Relaxed point defects in NaZr2Cu3O6 (P63/mcm)

Each is one defect in a periodic cell, named by the atoms that it adds and removes. Nearby atoms may have rearranged, and its site needn't be the most stable one. Unless it was free, the lattice is the bulk crystal's, which may come from another functional.

One O vacancy (Cu18Na6O35Zr12, charge +2), loosely relaxed in r2SCAN:
71
Lattice="8.6196 4.9765 0 0 9.953 0 0 0 11.5745" pbc="T T T"
Zr 8.594 8.311 0.006
Zr 8.589 11.599 0.022
Zr 5.807 6.606 0.069
Na 5.68 9.953 0.065
Zr 5.812 13.3 0.062
Na 2.872 4.978 0.279
O 4.586 8.069 1.014
O 4.582 11.836 1.013
O 1.824 3.029 1.053
O 5.023 4.973 1.122
O 7.596 6.776 1.078
O 1.825 6.93 1.059
O 7.862 9.95 1.091
O 7.595 13.137 1.077
Cu 4.662 8.08 2.846
Cu 4.644 11.815 2.847
Cu 1.804 3.04 2.881
Cu 5.041 4.99 2.934
Cu 7.515 6.832 2.899
Cu 1.805 6.932 2.889
Cu 7.862 9.961 2.915
Cu 7.525 13.068 2.896
Cu 3.116 9.928 3.095
O 1.774 3.103 4.699
O 5.002 4.977 4.735
O 1.77 6.856 4.707
O 7.519 6.851 4.713
O 4.667 8.108 4.674
O 2.141 9.952 4.688
O 7.865 9.953 4.733
O 4.658 11.8 4.678
O 7.526 13.056 4.708
Na 2.853 4.977 5.704
Na 8.616 4.977 5.703
Zr 2.836 1.659 5.799
Zr 5.737 6.638 5.804
Zr 2.852 8.297 5.799
Zr 8.609 8.302 5.804
Na 5.736 9.955 5.837
Zr 8.596 11.609 5.813
Zr 5.75 13.269 5.795
O 3.918 3.139 6.826
O 3.911 6.815 6.834
O 1.04 1.826 6.856
O 0.737 4.98 6.887
O 6.492 4.98 6.86
O 1.049 8.13 6.854
O 6.804 8.099 6.889
O 3.56 9.958 6.927
O 6.798 11.812 6.897
Cu 3.961 3.275 8.629
Cu 3.949 6.683 8.635
Cu 1.042 1.817 8.669
Cu 0.768 4.972 8.715
Cu 6.458 4.968 8.68
Cu 1.051 8.132 8.669
Cu 6.82 8.105 8.712
Cu 6.814 11.806 8.718
Cu 3.423 9.952 8.762
O 1.015 1.834 10.491
O 3.98 3.339 10.451
O 6.479 4.979 10.515
O 3.978 6.612 10.454
O 1.018 8.114 10.493
O 6.79 8.112 10.546
O 6.792 11.79 10.55
O 0.788 4.983 10.555
O 3.403 9.954 10.652
Zr 2.923 1.911 11.293
Zr 2.93 8.043 11.29
Na 8.591 4.977 11.357

One O vacancy (Cu18Na6O35Zr12, charge +1, atomic moments summing to 0.5 μB), loosely relaxed in r2SCAN:
71
Lattice="8.6196 4.9765 0 0 9.953 0 0 0 11.5745" pbc="T T T"
Zr 5.811 6.624 0.048
Na 5.734 9.953 0.045
Zr 8.614 11.604 0.011
Zr 5.814 13.281 0.02
Na 2.891 4.975 0.118
O 4.692 8.088 1.046
O 4.699 11.819 1.046
O 1.819 3.116 1.071
O 5.034 4.969 1.08
O 1.825 6.84 1.073
O 7.602 6.793 1.075
O 7.891 9.947 1.082
O 7.595 13.12 1.07
Cu 2.498 9.949 2.748
Cu 1.826 2.983 2.89
Cu 5.025 4.979 2.898
Cu 7.584 6.806 2.901
Cu 1.822 6.986 2.893
Cu 4.548 8.214 2.871
Cu 7.865 9.962 2.908
Cu 4.549 11.694 2.872
Cu 7.586 13.095 2.895
O 1.776 3.097 4.707
O 4.979 4.977 4.709
O 7.531 6.832 4.718
O 1.769 6.862 4.713
O 4.662 8.127 4.698
O 2.182 9.954 4.654
O 7.872 9.953 4.729
O 4.654 11.782 4.703
O 7.537 13.075 4.71
Na 8.608 4.978 5.739
Zr 2.84 1.642 5.786
Zr 5.73 3.317 5.772
Na 2.853 4.978 5.752
Zr 5.717 6.64 5.782
Zr 2.855 8.316 5.78
Zr 8.612 8.292 5.806
Na 5.731 9.955 5.82
Zr 8.598 11.619 5.813
O 3.926 3.124 6.846
O 6.47 4.98 6.849
O 1.042 1.832 6.876
O 0.743 4.981 6.87
O 3.917 6.831 6.852
O 1.05 8.124 6.871
O 6.797 8.101 6.865
O 3.545 9.957 6.926
O 6.79 11.811 6.87
Cu 1.073 1.797 8.697
Cu 3.93 3.157 8.665
Cu 0.767 4.972 8.693
Cu 6.486 4.97 8.672
Cu 3.925 6.796 8.668
Cu 6.824 8.097 8.687
Cu 1.077 8.157 8.695
Cu 6.817 11.814 8.689
Cu 3.44 9.95 8.76
O 1.073 1.814 10.531
O 3.952 3.213 10.496
O 0.785 4.983 10.524
O 6.505 4.983 10.502
O 3.958 6.729 10.496
O 1.069 8.134 10.53
O 6.817 8.112 10.516
O 6.824 11.786 10.516
O 3.471 9.956 10.63
Zr 2.933 1.807 11.498
Na 8.618 4.976 11.471
Zr 2.939 8.141 11.476
Zr -0.001 3.328 11.56

One Na vacancy (Cu18Na5O36Zr12, charge -1), loosely relaxed in r2SCAN:
71
Lattice="8.6196 4.9765 0 0 9.953 0 0 0 11.5745" pbc="T T T"
Zr 0.012 3.282 0.003
Zr 2.859 8.304 0.002
Na 5.747 9.95 0.016
Zr 5.777 13.279 0.002
O 1.811 3.123 1.091
O 5.014 4.973 1.086
O 1.807 6.824 1.088
O 7.492 6.924 1.12
O 4.676 8.089 1.069
O 2.254 9.947 1.118
O 7.898 9.947 1.064
O 4.67 11.811 1.065
O 7.5 12.979 1.117
Cu 1.818 3.139 2.905
Cu 4.991 4.981 2.903
Cu 1.817 6.807 2.905
Cu 7.527 6.873 2.925
Cu 4.678 8.091 2.887
Cu 2.19 9.959 2.922
Cu 7.892 9.958 2.884
Cu 4.677 11.808 2.886
Cu 7.527 13.029 2.92
O 1.824 3.151 4.728
O 4.981 4.974 4.727
O 1.815 6.801 4.73
O 7.559 6.805 4.744
O 4.687 8.11 4.712
O 2.113 9.95 4.74
O 7.876 9.952 4.711
O 4.68 11.795 4.714
O 7.567 13.098 4.737
Zr 2.873 1.659 5.789
Zr 0.005 3.323 5.779
Na 2.875 4.977 5.802
Zr 5.736 6.639 5.791
Zr 2.885 8.292 5.779
Na 0 9.952 5.786
Na 5.748 9.953 5.77
Zr 8.612 11.608 5.79
Zr 5.751 13.268 5.781
O 1.054 1.832 6.83
O 6.508 4.979 6.833
O 1.063 8.122 6.828
O 6.806 8.13 6.843
O 3.641 9.955 6.844
O 6.797 11.777 6.849
O 3.942 3.133 6.858
O 0.746 4.978 6.857
O 3.934 6.821 6.861
Cu 1.097 1.9 8.646
Cu 1.095 8.053 8.647
Cu 3.943 3.118 8.686
Cu 0.731 4.968 8.684
Cu 6.429 4.973 8.651
Cu 3.951 6.833 8.686
Cu 6.805 8.117 8.668
Cu 3.632 9.947 8.668
Cu 6.807 11.786 8.672
O 1.124 1.943 10.449
O 3.953 3.114 10.507
O 0.727 4.975 10.503
O 6.369 4.977 10.455
O 3.95 6.834 10.504
O 1.135 8.001 10.451
O 6.824 8.099 10.485
O 3.61 9.953 10.484
O 6.817 11.8 10.487
Zr 2.843 1.644 11.57
Na 2.874 4.973 11.552
Zr 5.769 6.625 11.572
Zr 0.001 6.661 11.571

One Cu vacancy (Cu17Na6O36Zr12, charge -1), loosely relaxed in r2SCAN:
71
Lattice="8.6196 4.9765 0 0 9.953 0 0 0 11.5745" pbc="T T T"
Zr 0.006 3.31 0.005
Zr 0.001 6.642 0.005
Na 5.749 9.952 0.001
Zr 2.856 8.344 0.062
Na 0.008 9.953 0.062
Zr 2.85 11.563 0.061
O 2.134 9.951 1.03
O 1.812 3.168 1.07
O 5 4.973 1.061
O 1.809 6.786 1.072
O 7.538 6.833 1.072
O 4.692 8.106 1.076
O 7.867 9.95 1.068
O 4.687 11.801 1.077
O 7.538 13.07 1.069
Cu 1.783 3.271 2.889
Cu 5.002 4.979 2.891
Cu 1.789 6.683 2.894
Cu 7.47 6.868 2.894
Cu 4.785 8.038 2.891
Cu 7.896 9.956 2.891
Cu 4.79 11.872 2.894
Cu 7.464 13.032 2.89
O 1.813 3.166 4.708
O 4.997 4.973 4.722
O 1.806 6.786 4.715
O 7.534 6.833 4.716
O 4.693 8.105 4.705
O 7.865 9.949 4.714
O 4.684 11.801 4.711
O 7.54 13.07 4.71
O 2.131 9.949 4.752
Zr 2.859 8.345 5.719
Na 0.007 9.952 5.724
Zr 2.843 11.56 5.724
Zr 0.01 3.311 5.774
Zr 5.733 3.312 5.809
Na 2.872 4.976 5.837
Zr 5.72 6.64 5.813
Na 5.749 9.953 5.784
Zr 8.614 11.616 5.782
O 1.071 8.099 6.85
O 1.063 1.852 6.856
O 3.941 3.114 6.857
O 0.723 4.977 6.859
O 6.511 4.979 6.856
O 3.937 6.838 6.864
O 6.814 8.116 6.856
O 3.666 9.957 6.857
O 6.805 11.787 6.862
Cu 1.067 1.875 8.681
Cu 3.948 3.101 8.677
Cu 0.709 4.97 8.68
Cu 6.504 4.973 8.68
Cu 3.956 6.851 8.681
Cu 1.065 8.076 8.677
Cu 6.795 8.12 8.677
Cu 3.712 9.949 8.679
Cu 6.8 11.783 8.681
O 1.067 1.851 10.506
O 3.941 3.114 10.496
O 0.725 4.977 10.5
O 6.511 4.977 10.504
O 3.942 6.838 10.499
O 1.07 8.1 10.505
O 6.813 8.116 10.498
O 3.666 9.955 10.502
O 6.808 11.785 10.5
Zr 5.729 3.309 11.546
Na 2.874 4.977 11.521
Zr 5.726 6.641 11.549

One Zr vacancy (Cu18Na6O36Zr11, charge -4), loosely relaxed in r2SCAN:
71
Lattice="8.6196 4.9765 0 0 9.953 0 0 0 11.5745" pbc="T T T"
Na 8.619 5.082 0
Na 5.839 9.9 -0.001
Zr 5.746 3.319 0.076
O 4.89 4.923 1.062
O 1.798 6.881 1.113
O 4.638 8.071 1.113
O 2.184 9.935 1.112
O 4.783 11.729 1.061
O 7.563 13.207 1.063
O 2.134 3.102 1.196
O 7.363 6.558 1.195
O 7.746 10.248 1.194
Cu 1.99 3.142 2.949
Cu 4.966 4.965 2.874
Cu 7.475 6.657 2.948
Cu 1.792 6.884 2.919
Cu 4.631 8.062 2.919
Cu 2.199 9.94 2.918
Cu 7.786 10.106 2.947
Cu 4.706 11.774 2.874
Cu 7.561 13.123 2.876
O 4.983 5.041 4.715
O 4.635 11.749 4.715
O 7.618 13.067 4.718
O 1.884 3.135 4.766
O 1.765 6.793 4.751
O 7.521 6.754 4.765
O 4.724 8.08 4.753
O 2.135 10.002 4.752
O 7.837 10.013 4.766
Zr 0.002 3.315 5.597
Zr 5.742 3.32 5.572
Zr 2.869 8.291 5.667
Na 2.877 4.977 5.784
Na 0 9.946 5.779
Na 5.743 9.955 5.783
Zr 2.874 1.66 5.968
Zr 0.004 6.635 5.966
Zr 5.748 6.629 5.966
O 0.99 1.843 6.8
O 3.998 3.17 6.827
O 0.777 4.911 6.801
O 6.495 4.902 6.825
O 6.851 8.168 6.8
O 6.748 11.829 6.822
O 3.876 6.819 6.858
O 1.094 8.163 6.86
O 3.648 9.898 6.859
Cu 1.17 1.681 8.604
Cu 0.827 5.151 8.605
Cu 6.613 8.097 8.603
Cu 3.993 3.088 8.659
Cu 6.424 4.94 8.658
Cu 3.901 6.797 8.702
Cu 1.058 8.154 8.703
Cu 3.66 9.927 8.703
Cu 6.822 11.869 8.656
O 1.262 1.559 10.355
O 0.889 5.291 10.357
O 6.465 8.076 10.355
O 3.983 3.093 10.464
O 6.433 4.956 10.463
O 3.834 6.752 10.516
O 1.056 8.235 10.517
O 3.73 9.9 10.517
O 6.822 11.857 10.463
Zr 2.872 8.295 11.505
Zr 2.788 1.706 11.57
Na 2.781 4.926 11.573
Zr 0.002 6.543 11.571
Zr 5.827 6.681 11.57

One Zr vacancy (Cu18Na6O36Zr11, charge -3, atomic moments summing to 1 μB), loosely relaxed in r2SCAN:
71
Lattice="8.6196 4.9765 0 0 9.953 0 0 0 11.5745" pbc="T T T"
Na 2.783 4.924 0.002
Zr 5.746 3.317 0.055
O 4.9 4.925 1.061
O 1.795 6.879 1.116
O 4.64 8.069 1.111
O 2.185 9.935 1.113
O 4.781 11.733 1.057
O 7.56 13.202 1.058
O 2.138 3.104 1.203
O 7.363 6.559 1.195
O 7.748 10.245 1.196
Cu 4.99 4.967 2.867
Cu 7.452 6.643 2.943
Cu 1.798 6.886 2.919
Cu 4.624 8.066 2.915
Cu 2.197 9.935 2.916
Cu 7.788 10.123 2.944
Cu 4.699 11.782 2.865
Cu 7.555 13.115 2.867
Cu 2.001 3.135 2.952
O 4.993 5.033 4.707
O 4.716 8.082 4.746
O 2.134 9.996 4.747
O 4.638 11.758 4.704
O 7.612 13.07 4.706
O 1.869 3.135 4.767
O 1.769 6.801 4.75
O 7.528 6.766 4.756
O 7.845 10.002 4.759
Zr 8.617 8.294 5.635
Zr 5.748 13.266 5.593
Zr 2.874 8.297 5.682
Na 2.877 4.978 5.784
Na 0 9.949 5.783
Na 5.743 9.955 5.783
Zr 5.746 6.637 5.943
Zr 2.88 11.609 5.946
Zr 8.615 11.615 5.941
O 1.004 1.844 6.807
O 3.995 3.165 6.825
O 0.774 4.926 6.813
O 6.49 4.913 6.823
O 6.843 8.161 6.812
O 6.754 11.827 6.826
O 3.887 6.823 6.865
O 1.092 8.151 6.864
O 3.643 9.906 6.87
Cu 1.174 1.675 8.611
Cu 0.828 5.153 8.618
Cu 6.616 8.099 8.614
Cu 3.994 3.093 8.655
Cu 6.427 4.935 8.654
Cu 3.901 6.812 8.707
Cu 1.068 8.144 8.705
Cu 3.639 9.925 8.711
Cu 6.819 11.87 8.656
O 1.257 1.559 10.359
O 0.884 5.279 10.365
O 6.472 8.074 10.36
O 3.982 3.091 10.459
O 6.433 4.958 10.457
O 3.837 6.754 10.517
O 1.057 8.223 10.515
O 3.722 9.899 10.519
O 6.825 11.853 10.46
Zr 2.871 8.294 11.519
Zr 2.788 1.707 11.57
Na 8.619 5.079 11.572
Zr 0.001 6.548 11.573
Zr 5.819 6.678 11.566
Na 5.838 9.9 11.573

One interstitial O atom (Cu18Na6O37Zr12, charge -2), loosely relaxed in r2SCAN:
73
Lattice="8.6196 4.9765 0 0 9.953 0 0 0 11.5745" pbc="T T T"
Zr 5.746 6.639 0.057
Zr 8.616 11.613 0.102
Zr 2.875 1.66 0.49
O 1.695 3.393 1.018
O 5.027 4.942 1.042
O 1.841 6.799 1.031
O 7.57 6.857 1.047
O 4.647 8.106 1.045
O 1.963 9.721 1.018
O 7.839 9.932 1.031
O 4.968 11.758 1.02
O 7.559 13.127 1.033
O 2.875 11.609 2.485
Cu 1.653 3.256 2.91
Cu 5.024 4.883 2.868
Cu 1.868 6.913 2.866
Cu 7.627 6.892 2.872
Cu 4.589 8.133 2.87
Cu 2.113 9.747 2.913
Cu 7.916 9.864 2.864
Cu 4.87 11.866 2.914
Cu 7.449 13.08 2.864
O 4.972 4.993 4.697
O 1.811 6.77 4.705
O 7.549 6.781 4.701
O 4.72 8.122 4.697
O 7.832 9.967 4.704
O 7.595 13.111 4.702
O 1.852 3.158 4.77
O 2.091 9.968 4.776
O 4.677 11.751 4.777
Zr 0.029 3.313 5.669
Zr 2.873 8.303 5.672
Zr 5.742 13.257 5.672
Na 2.877 4.976 5.84
Na 8.618 4.977 5.84
Zr 5.741 6.631 5.82
Na 5.744 9.95 5.838
Zr 8.617 11.611 5.773
Zr 2.864 1.66 5.875
O 0.73 4.967 6.813
O 6.48 4.96 6.83
O 3.93 6.837 6.831
O 1.084 8.101 6.812
O 6.837 8.107 6.82
O 6.808 11.812 6.812
O 1.046 1.878 6.917
O 3.981 3.123 6.911
O 3.592 9.922 6.911
Cu 0.691 5.012 8.629
Cu 3.976 6.816 8.649
Cu 1.056 8.039 8.627
Cu 6.791 8.08 8.641
Cu 6.87 11.823 8.627
Cu 6.481 5 8.651
Cu 1.163 1.841 8.76
Cu 3.885 3.042 8.757
Cu 3.571 10.039 8.757
O 0.697 5.035 10.438
O 1.042 8.038 10.436
O 6.886 11.808 10.434
O 6.501 5.028 10.466
O 3.981 6.782 10.463
O 6.764 8.089 10.457
O 1.137 1.802 10.595
O 3.87 3.089 10.595
O 3.614 10.037 10.593
Zr 0.033 3.323 11.439
Zr 2.859 8.314 11.44
Zr 5.741 13.234 11.443
Na 2.867 4.991 11.492
Na 5.765 9.95 11.485
Na 8.611 14.915 11.493

One interstitial O atom (Cu18Na6O37Zr12, charge -1, atomic moments summing to 1 μB), loosely relaxed in r2SCAN:
73
Lattice="8.6196 4.9765 0 0 9.953 0 0 0 11.5745" pbc="T T T"
Zr 0.005 6.633 0.109
Zr 5.735 6.632 0.099
Zr 2.886 1.678 0.433
O 1.672 3.339 1.019
O 1.845 6.82 1.042
O 7.575 6.857 1.047
O 2.003 9.788 1.027
O 7.85 9.913 1.026
O 4.959 11.73 1.008
O 7.547 13.12 1.042
O 5.017 4.92 1.058
O 4.64 8.123 1.054
O 2.965 1.793 2.538
Cu 1.646 3.229 2.88
Cu 5.034 4.95 2.881
Cu 1.862 6.913 2.869
Cu 7.582 6.866 2.871
Cu 4.619 8.112 2.875
Cu 2.085 9.803 2.901
Cu 7.882 9.875 2.852
Cu 4.878 11.766 2.875
Cu 7.497 13.09 2.863
O 1.805 3.164 4.743
O 4.993 4.957 4.71
O 1.824 6.794 4.702
O 7.553 6.804 4.701
O 4.687 8.12 4.703
O 7.854 9.935 4.684
O 7.545 13.092 4.688
O 2.094 9.943 4.759
O 4.721 11.771 4.752
Zr 8.614 11.608 5.726
Zr 2.866 1.658 5.778
Zr 0.012 3.305 5.76
Na 2.873 4.973 5.822
Na 8.616 4.976 5.803
Zr 5.734 6.629 5.773
Zr 2.87 8.306 5.756
Na 5.746 9.945 5.822
Zr 5.748 13.256 5.795
O 0.724 4.987 6.818
O 6.491 4.984 6.85
O 3.94 6.827 6.846
O 1.055 8.092 6.816
O 6.81 8.096 6.832
O 6.831 11.788 6.829
O 1.076 1.866 6.896
O 3.953 3.102 6.904
O 3.589 9.954 6.894
Cu 0.7 5.018 8.637
Cu 1.041 8.051 8.638
Cu 6.879 11.807 8.642
Cu 1.173 1.831 8.736
Cu 6.49 5.016 8.673
Cu 3.975 6.815 8.669
Cu 6.765 8.064 8.652
Cu 3.573 10.048 8.739
Cu 3.878 3.031 8.751
O 0.712 5.034 10.448
O 6.892 11.8 10.447
O 6.499 5.026 10.487
O 3.976 6.791 10.484
O 1.038 8.05 10.452
O 6.747 8.072 10.466
O 1.151 1.806 10.567
O 3.87 3.08 10.591
O 3.61 10.047 10.574
Zr 0.012 3.309 11.386
Zr 2.861 8.325 11.427
Zr 5.754 13.239 11.419
Na 2.867 4.988 11.516
Na 5.766 9.937 11.469
Na 0.001 9.952 11.514

One interstitial Na atom (Cu18Na7O36Zr12, charge +1), loosely relaxed in r2SCAN:
73
Lattice="8.6196 4.9765 0 0 9.953 0 0 0 11.5745" pbc="T T T"
O 1.768 3.144 1.021
O 4.974 4.957 1.021
O 1.795 6.826 1.024
O 7.54 6.825 1.02
O 4.631 8.101 1.01
O 2.096 9.935 1.02
O 7.865 9.936 1.009
O 4.657 11.821 1.01
O 7.515 13.099 1.019
Cu 1.794 3.155 2.842
Cu 4.957 4.978 2.844
Cu 1.803 6.797 2.847
Cu 7.534 6.828 2.835
Cu 4.52 7.861 2.805
Cu 2.107 9.955 2.835
Cu 8.147 9.953 2.803
Cu 4.53 12.047 2.808
Cu 7.523 13.085 2.832
Na 5.734 9.951 4.164
O 4.632 8.052 4.624
O 7.93 9.942 4.625
O 4.638 11.854 4.629
O 7.518 13.053 4.649
O 1.799 3.151 4.669
O 4.974 4.968 4.673
O 1.801 6.809 4.677
O 7.524 6.858 4.655
O 2.151 9.945 4.653
Zr 2.839 1.671 5.718
Na 8.603 4.977 5.702
Zr 5.728 6.622 5.722
Zr 2.854 8.286 5.748
Zr 8.608 11.616 5.723
Zr 0.006 3.31 5.753
Zr 5.74 3.329 5.751
Na 2.861 4.976 5.77
O 1.045 1.825 6.8
O 3.941 3.097 6.814
O 0.695 4.984 6.819
O 6.492 4.984 6.798
O 3.947 6.851 6.819
O 1.041 8.121 6.791
O 6.826 8.053 6.842
O 3.532 9.962 6.843
O 6.831 11.849 6.848
Na 5.724 9.952 7.325
Cu 1.036 1.824 8.627
Cu 3.911 3.125 8.632
Cu 0.721 4.973 8.637
Cu 6.5 4.975 8.626
Cu 3.921 6.822 8.635
Cu 1.026 8.133 8.62
Cu 6.929 7.862 8.665
Cu 3.31 9.949 8.665
Cu 6.938 12.041 8.668
O 1.048 1.831 10.448
O 3.896 3.131 10.447
O 6.465 4.995 10.448
O 3.92 6.804 10.448
O 1.021 8.104 10.444
O 0.72 4.994 10.451
O 6.778 8.089 10.462
O 3.575 9.969 10.462
O 6.804 11.801 10.462
Zr 5.72 3.322 11.474
Na 2.845 4.976 11.509
Na 8.592 4.976 11.548
Zr 2.841 8.286 11.474
Zr 8.602 8.29 11.476
Na 5.717 9.953 11.543
Zr 2.836 1.664 11.567
Zr 5.715 6.631 11.567
Zr 8.596 11.619 11.569

One interstitial Cu atom (Cu19Na6O36Zr12, charge +1), loosely relaxed in r2SCAN:
73
Lattice="8.6196 4.9765 0 0 9.953 0 0 0 11.5745" pbc="T T T"
Zr 2.878 1.674 0.036
Zr 0.016 3.322 0.036
Zr 5.737 3.316 0.032
Na 2.876 4.974 0.016
Zr 0.011 6.624 0.032
Zr 5.735 6.634 0.035
Zr 2.885 8.276 0.033
O 1.807 3.123 1.111
O 5.018 4.972 1.109
O 7.625 6.704 1.08
O 1.804 6.828 1.111
O 4.695 8.126 1.088
O 7.864 9.948 1.087
O 2.008 9.951 1.08
O 4.691 11.779 1.089
O 7.617 13.187 1.084
Cu 0.004 9.934 1.6
Cu 1.809 3.122 2.93
Cu 5.012 4.977 2.93
Cu 1.811 6.824 2.933
Cu 7.586 6.797 2.923
Cu 4.686 8.109 2.91
Cu 2.112 9.969 2.922
Cu 7.873 9.955 2.911
Cu 4.689 11.789 2.914
Cu 7.559 13.09 2.923
O 1.82 3.139 4.743
O 4.996 4.972 4.744
O 1.811 6.809 4.748
O 7.545 6.837 4.74
O 4.691 8.112 4.728
O 2.154 9.949 4.738
O 7.872 9.949 4.731
O 4.682 11.789 4.734
O 7.551 13.063 4.737
Zr 2.876 1.66 5.814
Zr 0.01 3.324 5.804
Na 2.877 4.975 5.806
Zr 5.735 6.64 5.812
Zr 2.892 8.288 5.804
Na 0.002 9.951 5.793
Na 5.747 9.953 5.837
Zr 8.615 11.601 5.815
Zr 5.749 13.263 5.805
O 1.065 1.844 6.86
O 3.948 3.126 6.886
O 0.743 4.976 6.889
O 6.492 4.977 6.857
O 3.941 6.824 6.894
O 1.073 8.106 6.855
O 6.825 8.098 6.891
O 3.609 9.953 6.895
O 6.817 11.805 6.897
Cu 1.181 2.038 8.655
Cu 3.933 3.14 8.71
Cu 0.758 4.971 8.713
Cu 6.271 4.967 8.654
Cu 3.939 6.814 8.716
Cu 1.172 7.913 8.653
Cu 6.823 8.083 8.715
Cu 3.596 9.944 8.72
Cu 6.831 11.818 8.719
Na 0.002 0.002 10.345
O 1.13 1.948 10.473
O 3.94 3.135 10.541
O 0.75 4.976 10.545
O 6.37 4.976 10.474
O 3.938 6.812 10.546
O 1.13 8.004 10.473
O 6.838 8.072 10.548
O 6.836 11.831 10.549
O 3.579 9.953 10.552
Na 5.751 9.952 11.554

One interstitial Zr atom (Cu18Na6O36Zr13, charge +4), loosely relaxed in r2SCAN:
73
Lattice="8.6196 4.9765 0 0 9.953 0 0 0 11.5745" pbc="T T T"
Na 5.749 9.951 0.01
Zr 0.004 9.95 0.107
Na 2.876 4.974 0.2
Zr 2.936 8.285 0.278
Zr 8.6 8.351 0.283
Zr 5.711 13.219 0.284
O 1.841 3.068 1.12
O 5.043 5.029 1.124
O 7.657 6.584 1.118
O 1.743 6.826 1.12
O 1.885 9.984 1.116
O 7.711 13.28 1.115
O 4.778 8.085 1.161
O 7.854 10.047 1.164
O 4.611 11.726 1.163
Cu 7.472 6.967 2.922
Cu 2.304 9.959 2.921
Cu 7.481 12.936 2.921
Cu 1.762 3.055 2.954
Cu 5.094 4.976 2.957
Cu 1.772 6.898 2.953
Cu 4.71 8.126 2.996
Cu 7.85 9.962 2.999
Cu 4.691 11.758 2.998
Na 0.003 9.952 4.459
O 2.228 9.957 4.749
O 7.516 12.998 4.748
O 1.768 3.053 4.773
O 5.09 4.977 4.775
O 1.769 6.89 4.772
O 7.505 6.899 4.75
O 4.69 8.108 4.819
O 7.876 9.952 4.821
O 4.685 11.789 4.82
Na 2.876 4.975 5.826
Zr 0.001 3.326 5.881
Zr 0.007 6.622 5.902
Zr 5.739 6.636 5.906
Zr 2.887 8.288 5.876
Zr 2.886 11.618 5.904
Zr 5.741 13.262 5.879
Na 5.749 9.952 5.96
O 1.112 1.927 7.036
O 3.942 3.136 6.964
O 0.751 4.972 6.963
O 6.398 4.969 7.036
O 3.937 6.818 6.965
O 1.123 8.024 7.034
O 6.858 8.035 7.01
O 3.536 9.949 7.007
O 6.858 11.873 7.009
Na 0.004 9.948 7.299
Cu 3.935 3.166 8.786
Cu 0.777 4.959 8.785
Cu 3.918 6.801 8.787
Cu 6.855 8.025 8.829
Cu 3.53 9.948 8.825
Cu 6.864 11.87 8.828
Cu 1.139 1.98 8.863
Cu 6.334 4.968 8.863
Cu 1.152 7.969 8.861
O 4.015 3.198 10.62
O 0.772 4.877 10.619
O 3.848 6.84 10.623
O 0.913 1.642 10.669
O 6.744 4.941 10.669
O 6.883 8.099 10.663
O 0.968 8.341 10.666
O 3.582 9.895 10.658
O 6.785 11.857 10.662
Zr 2.914 1.704 11.498
Zr 0.026 6.574 11.499
Zr 5.691 6.64 11.506

One interstitial Zr atom (Cu18Na6O36Zr13, charge +3, atomic moments summing to 0.8 μB), loosely relaxed in r2SCAN:
73
Lattice="8.6196 4.9765 0 0 9.953 0 0 0 11.5745" pbc="T T T"
Na 2.88 4.983 0.148
Zr 0.008 9.945 0.102
Zr 2.95 8.307 0.277
Zr 8.607 8.36 0.26
Zr 5.739 13.212 0.442
O 1.839 3.086 1.11
O 5.003 5.066 1.12
O 7.662 6.604 1.122
O 1.786 6.828 1.131
O 1.902 9.993 1.11
O 4.542 11.632 1.145
O 7.82 13.319 1.149
O 4.795 8.1 1.158
O 7.858 10.041 1.179
Cu 1.778 3.063 2.945
Cu 7.478 7.004 2.922
Cu 2.373 9.982 2.905
Cu 7.026 12.915 2.937
Cu 5.127 4.782 2.964
Cu 1.839 6.88 2.961
Cu 4.719 8.156 2.992
Cu 7.794 9.982 3.01
Cu 4.759 11.833 2.99
Na 0.004 9.897 4.24
O 2.213 9.958 4.736
O 1.777 3.061 4.767
O 5.053 4.976 4.801
O 1.775 6.861 4.778
O 7.518 6.859 4.75
O 4.709 8.112 4.815
O 7.849 9.958 4.833
O 4.681 11.752 4.845
O 7.553 13.023 4.79
Zr 2.889 8.284 5.841
Zr 0 3.322 5.863
Na 2.877 4.97 5.872
Zr 5.74 6.617 5.908
Zr 2.886 11.617 5.909
Zr 8.618 11.608 5.915
Zr 5.748 13.249 5.852
Na 5.747 9.947 6.007
O 1.103 1.927 7.025
O 3.951 3.114 6.983
O 0.74 4.958 6.965
O 3.942 6.833 6.96
O 1.141 8.021 7.029
O 6.864 8.025 7.002
O 3.532 9.936 6.988
O 6.857 11.877 7.044
O 6.376 4.956 7.052
Na 8.611 14.916 7.168
Cu 1.112 1.959 8.849
Cu 3.986 3.168 8.811
Cu 0.759 4.962 8.788
Cu 3.925 6.826 8.782
Cu 6.864 8.023 8.823
Cu 3.518 9.934 8.803
Cu 6.354 4.932 8.883
Cu 1.168 8.004 8.854
Cu 6.847 11.906 8.873
O 4.036 3.22 10.649
O 0.759 4.917 10.622
O 3.86 6.86 10.614
O 3.583 9.891 10.628
O 0.911 1.662 10.658
O 6.751 4.94 10.694
O 6.882 8.102 10.654
O 0.999 8.336 10.662
O 6.794 11.881 10.719
Zr 2.934 1.725 11.462
Zr 5.694 6.628 11.509
Zr 0.027 6.61 11.559
Na 5.751 9.955 11.572
